Relaxed structures from a DFT study of the coincidence interface of tetragonal MoSi2(110) with N-terminated TiN(111)

They can include metastable forms and reference structures, such as a clean host or a free molecule. Learned potentials proposed many of the starting structures, and made any amorphous part.

A slab (Mo26N36Si52Ti27), relaxed in r2SCAN with the first 30 atoms held:
141
Lattice="9.0347 0 0 4.4959 7.8367 0 0 0 34.5915" pbc="T T F"
Ti 1.481 0.875 15.985
Ti 7.517 0.874 16.03
Ti 2.994 3.488 16.032
Ti 5.972 3.499 16.009
Ti 9.009 3.476 15.985
Ti 4.486 6.066 16.009
Ti 4.508 0.895 16.078
Ti 7.482 6.087 16.087
Ti 10.533 6.091 16.078
N 4.514 2.606 17.048
N 6.029 5.245 17.043
N 12.02 5.245 17.048
N 2.892 0.067 17.057
N 6.098 0.053 17.145
N 10.524 2.616 17.145
N 9.011 5.101 17.057
N 0.006 0.004 17.201
N 7.52 2.629 17.201
Mo 9.047 1.76 18.681
Si 2.433 0.373 18.795
Si 2.192 3.023 18.837
Si 9.047 4.551 18.795
Si 6.674 0.386 18.868
Si 6.799 3.035 18.866
Si 4.495 7.013 18.866
Mo 4.515 1.828 19.083
Mo 6.718 5.645 19.088
Mo 11.346 5.633 19.083
Si 4.536 4.381 19.229
Si 8.975 6.952 19.304
Si 6.73 1.183 6.338
Si 2.499 0.611 6.538
Si 4.259 4.366 6.489
Mo 9.442 7.315 6.504
Si 4.505 1.984 6.578
Si 9.238 4.71 6.643
Si 11.447 5.869 6.58
Mo 6.64 3.666 6.685
Si 7.317 6.094 6.659
Mo 4.974 6.735 6.712
Mo 2.171 3.1 6.797
Si 9.039 1.607 6.854
Mo 1.459 0.868 8.884
Mo 9.019 3.476 8.865
Si 9.212 7.139 8.87
Si 3.028 3.52 8.979
Si 6.045 3.53 8.994
Si 4.564 6.118 8.991
N 4.523 2.822 9.805
N 3.182 5.152 9.814
N 7.349 2.716 9.94
N 5.877 5.158 9.909
N 9.053 5.385 9.854
N 7.656 7.825 9.859
N 1.669 2.707 9.952
N 4.486 7.645 9.956
N 10.417 7.791 10.041
Ti 9.002 1.738 10.916
Ti 3.047 1.69 11.148
Ti 6.008 1.665 11.081
Ti 7.58 4.44 11.107
Ti 10.469 4.415 11.114
Ti 6.103 7.003 11.109
Ti 11.946 7.004 11.078
Ti 4.503 4.361 11.308
Ti 8.96 6.927 11.276
N 1.491 0.879 12.3
N 7.521 0.876 12.267
N 9.015 3.482 12.297
N 4.511 0.89 12.369
N 2.992 3.489 12.359
N 6.008 3.49 12.362
N 4.495 6.1 12.364
N 7.488 6.093 12.408
N 10.532 6.089 12.366
Ti 9.008 0.001 13.506
Ti 7.501 2.606 13.506
Ti 10.532 2.619 13.495
Ti 3.028 0 13.583
Ti 5.993 0 13.575
Ti 4.5 2.617 13.596
Ti 6.027 5.244 13.56
Ti 12.017 5.22 13.59
Ti 9.02 5.251 13.584
N 2.985 1.747 14.77
N 6.032 1.743 14.779
N 9.006 1.737 14.761
N 7.518 4.342 14.761
N 10.513 4.346 14.771
N 4.497 4.36 14.797
N 5.986 6.988 14.76
N 9.008 6.969 14.829
N 12.027 6.988 14.775
Si 10.124 2.385 21.139
Si 3.377 1.126 21.248
Si 7.932 1.115 21.195
Mo 7.901 3.697 21.22
Si 10.171 4.995 21.249
Mo 5.617 7.64 21.22
Si 5.643 2.395 21.25
Mo 3.363 3.701 21.296
Si 5.654 5.028 21.303
Si 7.863 6.308 21.343
Si 12.4 6.329 21.25
Mo 10.165 7.641 21.295
Si 2.244 0.447 23.503
Si 6.78 0.448 23.53
Mo 4.516 1.747 23.521
Mo 9.032 1.752 23.496
Si 2.25 3.057 23.513
Si 6.785 3.061 23.493
Si 4.487 4.352 23.517
Si 9.018 4.351 23.503
Mo 6.759 5.669 23.521
Mo 11.276 5.674 23.521
Si 4.51 6.989 23.493
Si 9.033 6.985 23.53
Si 3.402 1.107 25.795
Si 7.925 1.111 25.79
Si 5.627 2.397 25.793
Si 10.14 2.394 25.791
Mo 3.376 3.709 25.76
Mo 7.896 3.712 25.754
Si 5.646 5.024 25.803
Si 10.167 5.026 25.795
Si 7.876 6.315 25.802
Si 12.393 6.314 25.793
Mo 5.628 7.628 25.754
Mo 10.148 7.631 25.765
Mo 4.515 1.753 27.95
Mo 9.032 1.752 27.947
Mo 11.281 5.67 27.95
Si 2.228 0.428 28.025
Si 6.749 0.43 28.032
Si 2.281 3.074 28.03
Si 6.8 3.075 28.026
Si 4.474 4.345 28.033
Si 8.993 4.346 28.025
Mo 6.762 5.67 27.951
Si 4.53 6.995 28.026
Si 9.05 6.995 28.035

A slab (Mo24N36Si48Ti27), relaxed in r2SCAN with the first 30 atoms held:
135
Lattice="9.0347 0 0 4.4959 7.8367 0 0 0 33.4992" pbc="T T F"
Ti 1.481 0.875 12.678
Ti 7.516 0.875 12.723
Ti 2.994 3.488 12.725
Ti 5.972 3.499 12.702
Ti 9.009 3.476 12.678
Ti 4.486 6.066 12.702
Ti 4.508 0.896 12.771
Ti 7.482 6.087 12.779
Ti 10.533 6.091 12.771
N 2.892 0.067 13.75
N 4.514 2.606 13.74
N 9.01 5.102 13.75
N 6.028 5.246 13.736
N 12.02 5.246 13.74
N 6.098 0.053 13.838
N 10.523 2.616 13.838
N 0.006 0.004 13.894
N 7.52 2.63 13.894
Mo 9.046 1.761 15.373
Si 2.433 0.373 15.487
Si 2.192 3.023 15.529
Si 9.047 4.551 15.487
Si 6.674 0.387 15.561
Si 6.798 3.036 15.559
Si 4.495 7.013 15.559
Mo 4.515 1.828 15.775
Mo 6.718 5.645 15.781
Mo 11.346 5.633 15.775
Si 4.536 4.381 15.922
Si 8.974 6.952 15.996
N 2.997 0.001 6.827
N 6.009 0.002 6.832
N 9.019 0.001 6.829
N 4.496 2.613 6.831
N 7.506 2.613 6.829
N 10.518 2.613 6.826
N 5.994 5.226 6.829
N 9.006 5.226 6.827
N 12.017 5.227 6.831
Ti 2.99 1.741 7.568
Ti 5.999 1.741 7.574
Ti 9.012 1.741 7.561
Ti 4.489 4.354 7.574
Ti 7.5 4.354 7.568
Ti 10.511 4.355 7.568
Ti 5.987 6.966 7.568
Ti 8.999 6.966 7.574
Ti 12.009 6.965 7.574
N 1.496 0.874 9.114
N 4.505 0.868 9.115
N 7.514 0.873 9.119
N 2.988 3.485 9.109
N 6.004 3.487 9.106
N 9.016 3.49 9.114
N 4.491 6.1 9.106
N 7.51 6.104 9.11
N 10.508 6.103 9.115
Ti 3.013 0.008 10.226
Ti 6.017 0.007 10.248
Ti 9.022 0 10.218
Ti 4.508 2.618 10.237
Ti 7.507 2.616 10.218
Ti 10.535 2.623 10.204
Ti 6.009 5.235 10.226
Ti 9.02 5.237 10.226
Ti 12.027 5.235 10.237
N 7.512 4.358 11.448
N 5.997 6.974 11.448
N 2.994 1.748 11.451
N 6.014 1.745 11.466
N 9.013 1.742 11.456
N 4.495 4.357 11.477
N 10.519 4.354 11.451
N 9.01 6.973 11.48
N 12.02 6.975 11.466
Si 10.124 2.385 17.828
Si 3.377 1.129 17.942
Si 7.933 1.116 17.887
Si 5.642 2.396 17.943
Mo 7.9 3.698 17.915
Si 10.173 4.994 17.942
Si 12.399 6.329 17.943
Mo 5.618 7.639 17.915
Mo 3.364 3.703 17.992
Si 5.654 5.029 17.995
Si 7.862 6.308 18.036
Mo 10.165 7.642 17.986
Si 2.24 0.446 20.199
Si 6.776 0.446 20.223
Mo 4.516 1.747 20.217
Mo 9.032 1.753 20.194
Si 2.254 3.06 20.208
Si 6.79 3.063 20.188
Si 9.015 4.349 20.199
Si 4.483 4.351 20.212
Mo 6.76 5.669 20.217
Mo 11.276 5.675 20.217
Si 4.514 6.992 20.188
Si 9.038 6.989 20.225
Si 3.394 1.104 22.471
Si 7.918 1.107 22.466
Si 5.635 2.402 22.469
Si 10.149 2.399 22.468
Mo 3.377 3.71 22.47
Mo 7.897 3.713 22.467
Si 5.639 5.02 22.479
Si 10.16 5.022 22.471
Si 7.884 6.32 22.478
Si 12.401 6.32 22.469
Mo 5.629 7.629 22.467
Mo 10.148 7.632 22.475
Mo 4.515 1.753 24.716
Mo 9.032 1.753 24.715
Mo 6.763 5.671 24.716
Mo 11.28 5.671 24.716
Si 2.243 0.437 24.753
Si 6.762 0.438 24.754
Si 2.268 3.068 24.754
Si 6.786 3.068 24.754
Si 4.49 4.355 24.755
Si 9.008 4.355 24.753
Si 4.517 6.987 24.754
Si 9.035 6.987 24.756
Mo 3.38 3.712 26.909
Mo 7.898 3.712 26.908
Mo 5.628 7.63 26.908
Mo 10.146 7.63 26.909
Si 3.418 1.117 26.987
Si 7.936 1.118 26.988
Si 5.611 2.388 26.988
Si 10.129 2.388 26.988
Si 5.666 5.036 26.989
Si 10.183 5.036 26.987
Si 7.859 6.306 26.989
Si 12.377 6.306 26.988
